Relaxed structures from a DFT study of the etch step *WO2F + *F → WO2F2(g) (the W is an adatom, and takes F from the terrace) on W(110) with 0.9 F per nm² on its terrace

They can include metastable forms and reference structures, such as a clean host or a free molecule. Learned potentials proposed many of the starting structures, and made any amorphous part.

A slab (2 F, 2 O and 65 W atoms), relaxed in r2SCAN+rVV10 with the first 32 atoms held:
69
Lattice="10.9511 0 0 -3.6504 10.3248 0 0 0 22.5" pbc="T T F"
W 0.913 1.291 6
W 3.65 1.291 6
W 6.388 1.291 6
W 9.126 1.291 6
W 0 3.872 6
W 2.738 3.872 6
W 5.475 3.872 6
W 8.213 3.872 6
W -0.913 6.453 6
W 1.825 6.453 6
W 4.563 6.453 6
W 7.301 6.453 6
W -1.825 9.034 6
W 0.913 9.034 6
W 3.65 9.034 6
W 6.388 9.034 6
W 0 0 8.235
W 2.738 0 8.235
W 5.476 0 8.235
W 8.213 0 8.235
W -0.913 2.581 8.235
W 1.825 2.581 8.235
W 4.563 2.581 8.235
W 7.301 2.581 8.235
W -1.825 5.162 8.235
W 0.913 5.162 8.235
W 3.65 5.162 8.235
W 6.388 5.162 8.235
W -2.738 7.744 8.235
W 0 7.744 8.235
W 2.738 7.744 8.235
W 5.475 7.744 8.235
W 3.643 1.267 10.448
W 0.909 1.294 10.482
W 6.379 1.295 10.477
W 9.12 1.294 10.462
W -0.003 3.875 10.466
W 2.737 3.86 10.482
W 5.46 3.885 10.484
W 8.202 3.881 10.47
W 1.839 6.447 10.479
W 4.574 6.446 10.498
W -0.914 6.46 10.472
W 7.309 6.47 10.477
W -1.82 9.03 10.481
W 0.919 9.028 10.473
W 3.654 9.026 10.471
W 6.392 9.032 10.492
W 2.758 0.016 12.618
W 8.224 0.012 12.627
W 0.008 0.065 12.616
W 7.303 2.538 12.635
W 1.817 2.582 12.632
W 10.01 2.591 12.634
W -1.81 5.155 12.619
W 0.895 5.166 12.625
W -0.013 7.752 12.633
W 2.75 7.761 12.633
W 1.838 10.32 12.642
W 4.555 2.572 12.68
W 6.431 5.119 12.72
W -2.708 7.734 12.683
W 5.468 7.788 12.671
W 3.566 5.176 12.788
F 6.87 7.808 14.285
O 6.457 4.966 14.731
O 3.659 5.058 14.825
W 5.009 3.861 14.887
F 4.988 2.6 16.257

A slab (2 F, 2 O and 65 W atoms), relaxed in r2SCAN+rVV10 with the first 32 atoms held:
69
Lattice="10.9511 0 0 -3.6504 10.3248 0 0 0 22.5" pbc="T T F"
W 0.913 1.291 6
W 3.65 1.291 6
W 6.388 1.291 6
W 9.126 1.291 6
W 0 3.872 6
W 2.738 3.872 6
W 5.475 3.872 6
W 8.213 3.872 6
W -0.913 6.453 6
W 1.825 6.453 6
W 4.563 6.453 6
W 7.301 6.453 6
W -1.825 9.034 6
W 0.913 9.034 6
W 3.65 9.034 6
W 6.388 9.034 6
W 0 0 8.235
W 2.738 0 8.235
W 5.476 0 8.235
W 8.213 0 8.235
W -0.913 2.581 8.235
W 1.825 2.581 8.235
W 4.563 2.581 8.235
W 7.301 2.581 8.235
W -1.825 5.162 8.235
W 0.913 5.162 8.235
W 3.65 5.162 8.235
W 6.388 5.162 8.235
W -2.738 7.744 8.235
W 0 7.744 8.235
W 2.738 7.744 8.235
W 5.475 7.744 8.235
W 0.903 1.287 10.472
W 3.649 1.276 10.465
W 6.36 1.299 10.478
W 9.121 1.302 10.482
W 2.742 3.842 10.466
W -0.009 3.873 10.479
W 5.462 3.882 10.5
W 8.195 3.889 10.507
W 1.835 6.445 10.48
W -0.907 6.455 10.473
W 4.591 6.459 10.466
W 7.318 6.461 10.465
W -1.824 9.036 10.479
W 0.917 9.026 10.476
W 3.647 9.038 10.469
W 6.389 9.046 10.473
W 10.931 0.013 12.636
W 1.786 2.589 12.603
W 7.274 2.557 12.627
W 0.919 5.175 12.637
W -2.729 7.738 12.621
W -0.001 7.736 12.64
W 2.728 7.751 12.648
W 5.473 7.772 12.605
W -0.917 10.312 12.621
W 1.818 10.292 12.625
W 4.551 10.315 12.624
W -0.866 2.558 12.655
W -1.809 5.219 12.663
W 3.647 5.159 12.682
W 4.565 2.533 12.795
W 6.384 5.242 12.796
F 8.79 3.431 14.102
O 4.614 2.672 14.827
O 6.32 5.049 14.812
W 4.597 4.481 14.935
F 3.548 5.241 16.267

A slab (2 F, 2 O and 65 W atoms), relaxed in r2SCAN+rVV10 with the first 32 atoms held:
69
Lattice="10.9511 0 0 -3.6504 10.3248 0 0 0 22.5" pbc="T T F"
W 0.913 1.291 6
W 3.65 1.291 6
W 6.388 1.291 6
W 9.126 1.291 6
W 0 3.872 6
W 2.738 3.872 6
W 5.475 3.872 6
W 8.213 3.872 6
W -0.913 6.453 6
W 1.825 6.453 6
W 4.563 6.453 6
W 7.301 6.453 6
W -1.825 9.034 6
W 0.913 9.034 6
W 3.65 9.034 6
W 6.388 9.034 6
W 0 0 8.235
W 2.738 0 8.235
W 5.476 0 8.235
W 8.213 0 8.235
W -0.913 2.581 8.235
W 1.825 2.581 8.235
W 4.563 2.581 8.235
W 7.301 2.581 8.235
W -1.825 5.162 8.235
W 0.913 5.162 8.235
W 3.65 5.162 8.235
W 6.388 5.162 8.235
W -2.738 7.744 8.235
W 0 7.744 8.235
W 2.738 7.744 8.235
W 5.475 7.744 8.235
W 3.635 1.272 10.448
W 0.911 1.288 10.479
W 6.377 1.297 10.48
W 9.12 1.295 10.477
W 0.005 3.871 10.49
W 2.731 3.864 10.506
W 5.464 3.892 10.484
W 8.194 3.887 10.472
W -0.899 6.449 10.47
W 1.833 6.446 10.488
W 4.583 6.453 10.475
W 7.314 6.466 10.454
W -1.822 9.031 10.478
W 0.915 9.03 10.472
W 3.648 9.038 10.472
W 6.389 9.04 10.479
W 2.739 0.022 12.622
W 7.284 2.544 12.638
W 9.957 2.555 12.61
W -1.818 5.154 12.613
W -2.724 7.75 12.615
W 0.021 7.724 12.634
W 2.732 7.776 12.633
W 5.481 7.758 12.607
W 1.822 10.32 12.644
W 4.556 10.319 12.64
W 7.3 10.32 12.633
W 1.845 2.544 12.693
W 4.555 2.576 12.675
W 0.865 5.169 12.697
W 3.635 5.242 12.748
W 6.442 5.178 12.776
F 1.239 3.762 14.284
O 6.426 4.951 14.77
O 3.634 5.085 14.77
W 4.957 3.856 14.876
F 4.872 2.603 16.251

A molecule (2 F, 2 O and 1 W atoms), relaxed in r2SCAN+rVV10:
5
pbc="F F F"
W 0 -0.003 0.001
O -1.297 1.088 0.05
O 1.242 0.758 -0.868
F 0.581 -0.323 1.722
F -0.525 -1.521 -0.906

A slab (2 F, 2 O and 65 W atoms), relaxed in r2SCAN+rVV10 with the first 32 atoms held:
69
Lattice="10.9511 0 0 -3.6504 10.3248 0 0 0 22.5" pbc="T T F"
W 0.913 1.291 6
W 3.65 1.291 6
W 6.388 1.291 6
W 9.126 1.291 6
W 0 3.872 6
W 2.738 3.872 6
W 5.475 3.872 6
W 8.213 3.872 6
W -0.913 6.453 6
W 1.825 6.453 6
W 4.563 6.453 6
W 7.301 6.453 6
W -1.825 9.034 6
W 0.913 9.034 6
W 3.65 9.034 6
W 6.388 9.034 6
W 0 0 8.235
W 2.738 0 8.235
W 5.476 0 8.235
W 8.213 0 8.235
W -0.913 2.581 8.235
W 1.825 2.581 8.235
W 4.563 2.581 8.235
W 7.301 2.581 8.235
W -1.825 5.162 8.235
W 0.913 5.162 8.235
W 3.65 5.162 8.235
W 6.388 5.162 8.235
W -2.738 7.744 8.235
W 0 7.744 8.235
W 2.738 7.744 8.235
W 5.475 7.744 8.235
W 2.716 3.841 10.43
W 0.908 1.285 10.483
W 3.653 1.28 10.479
W 6.386 1.296 10.471
W 9.118 1.29 10.485
W -0.011 3.87 10.479
W 5.467 3.872 10.478
W 8.205 3.88 10.48
W 1.828 6.445 10.478
W -0.907 6.452 10.47
W 4.575 6.469 10.485
W 7.295 6.454 10.497
W -1.823 9.026 10.485
W 0.923 9.029 10.479
W 3.653 9.029 10.497
W 6.394 9.043 10.469
W 0.008 0.011 12.623
W 2.741 0.004 12.643
W 5.474 0.029 12.634
W 8.217 0.034 12.627
W -0.91 2.586 12.643
W 1.833 2.593 12.609
W 4.579 2.574 12.642
W 7.293 2.609 12.637
W 3.611 5.107 12.629
W -1.798 5.171 12.634
W 0.9 5.176 12.642
W 0.029 7.746 12.636
W -2.707 7.758 12.626
W 6.423 5.161 12.737
W 2.724 7.776 12.737
W 5.487 7.76 12.695
O 6.193 6.511 14.31
O 4.075 8.011 14.309
W 4.329 6.123 14.804
F 4.997 4.805 15.945
F 2.865 6.312 15.946

A slab (2 F, 2 O and 65 W atoms), relaxed in r2SCAN+rVV10 with the first 32 atoms held:
69
Lattice="10.9511 0 0 -3.6504 10.3248 0 0 0 22.5" pbc="T T F"
W 0.913 1.291 6
W 3.65 1.291 6
W 6.388 1.291 6
W 9.126 1.291 6
W 0 3.872 6
W 2.738 3.872 6
W 5.475 3.872 6
W 8.213 3.872 6
W -0.913 6.453 6
W 1.825 6.453 6
W 4.563 6.453 6
W 7.301 6.453 6
W -1.825 9.034 6
W 0.913 9.034 6
W 3.65 9.034 6
W 6.388 9.034 6
W 0 0 8.235
W 2.738 0 8.235
W 5.476 0 8.235
W 8.213 0 8.235
W -0.913 2.581 8.235
W 1.825 2.581 8.235
W 4.563 2.581 8.235
W 7.301 2.581 8.235
W -1.825 5.162 8.235
W 0.913 5.162 8.235
W 3.65 5.162 8.235
W 6.388 5.162 8.235
W -2.738 7.744 8.235
W 0 7.744 8.235
W 2.738 7.744 8.235
W 5.475 7.744 8.235
W 3.634 1.255 10.44
W 0.902 1.294 10.455
W 6.373 1.285 10.506
W 9.113 1.297 10.467
W 0.008 3.875 10.461
W 2.745 3.871 10.467
W 5.498 3.876 10.484
W 8.216 3.897 10.466
W 4.577 6.438 10.504
W -0.904 6.458 10.481
W 1.838 6.45 10.482
W 7.298 6.466 10.483
W -1.835 9.029 10.485
W 0.923 9.023 10.484
W 3.638 9.036 10.491
W 6.379 9.037 10.473
W 10.939 0.008 12.63
W 4.48 2.546 12.61
W -0.879 2.589 12.613
W 1.798 2.591 12.62
W -1.797 5.186 12.601
W 0.942 5.17 12.634
W 8.211 7.741 12.63
W 0.022 7.752 12.637
W 5.469 7.76 12.647
W -0.964 10.305 12.588
W 4.575 10.312 12.628
W 7.44 2.597 12.737
W 3.666 5.14 12.685
W 2.74 7.743 12.65
W 5.472 0.015 12.762
W 6.373 5.192 12.804
O 4.975 1.43 14.271
O 7.249 2.596 14.685
W 5.558 3.329 14.751
F 6.561 5.101 14.953
F 4.306 3.816 16.056

A slab (2 F, 2 O and 65 W atoms), relaxed in r2SCAN+rVV10 with the first 32 atoms held:
69
Lattice="10.9511 0 0 -3.6504 10.3248 0 0 0 22.5" pbc="T T F"
W 0.913 1.291 6
W 3.65 1.291 6
W 6.388 1.291 6
W 9.126 1.291 6
W 0 3.872 6
W 2.738 3.872 6
W 5.475 3.872 6
W 8.213 3.872 6
W -0.913 6.453 6
W 1.825 6.453 6
W 4.563 6.453 6
W 7.301 6.453 6
W -1.825 9.034 6
W 0.913 9.034 6
W 3.65 9.034 6
W 6.388 9.034 6
W 0 0 8.235
W 2.738 0 8.235
W 5.476 0 8.235
W 8.213 0 8.235
W -0.913 2.581 8.235
W 1.825 2.581 8.235
W 4.563 2.581 8.235
W 7.301 2.581 8.235
W -1.825 5.162 8.235
W 0.913 5.162 8.235
W 3.65 5.162 8.235
W 6.388 5.162 8.235
W -2.738 7.744 8.235
W 0 7.744 8.235
W 2.738 7.744 8.235
W 5.475 7.744 8.235
W 4.592 6.48 10.44
W 0.899 1.289 10.483
W 3.627 1.28 10.466
W 6.378 1.3 10.466
W 9.12 1.298 10.473
W 2.741 3.849 10.484
W 0.018 3.863 10.504
W 5.476 3.888 10.506
W 8.207 3.883 10.491
W -0.906 6.442 10.482
W 1.828 6.446 10.467
W 7.315 6.447 10.484
W -1.827 9.024 10.481
W 0.912 9.026 10.461
W 3.644 9.043 10.455
W 6.39 9.045 10.485
W 0.002 0.003 12.631
W 8.202 0.009 12.63
W 7.317 2.574 12.628
W 10.021 2.582 12.647
W 3.656 5.253 12.61
W 0.003 7.714 12.634
W 8.212 7.72 12.637
W 2.72 7.766 12.62
W 5.477 7.799 12.588
W -0.925 10.29 12.601
W 1.83 10.291 12.613
W 4.595 2.445 12.736
W -1.824 5.161 12.65
W 0.939 5.155 12.685
W 1.792 2.585 12.804
W 6.372 5.161 12.762
O 4.874 5.158 14.271
O 4.532 2.625 14.684
W 3.276 3.975 14.75
F 1.94 2.439 14.953
F 2.4 4.995 16.054
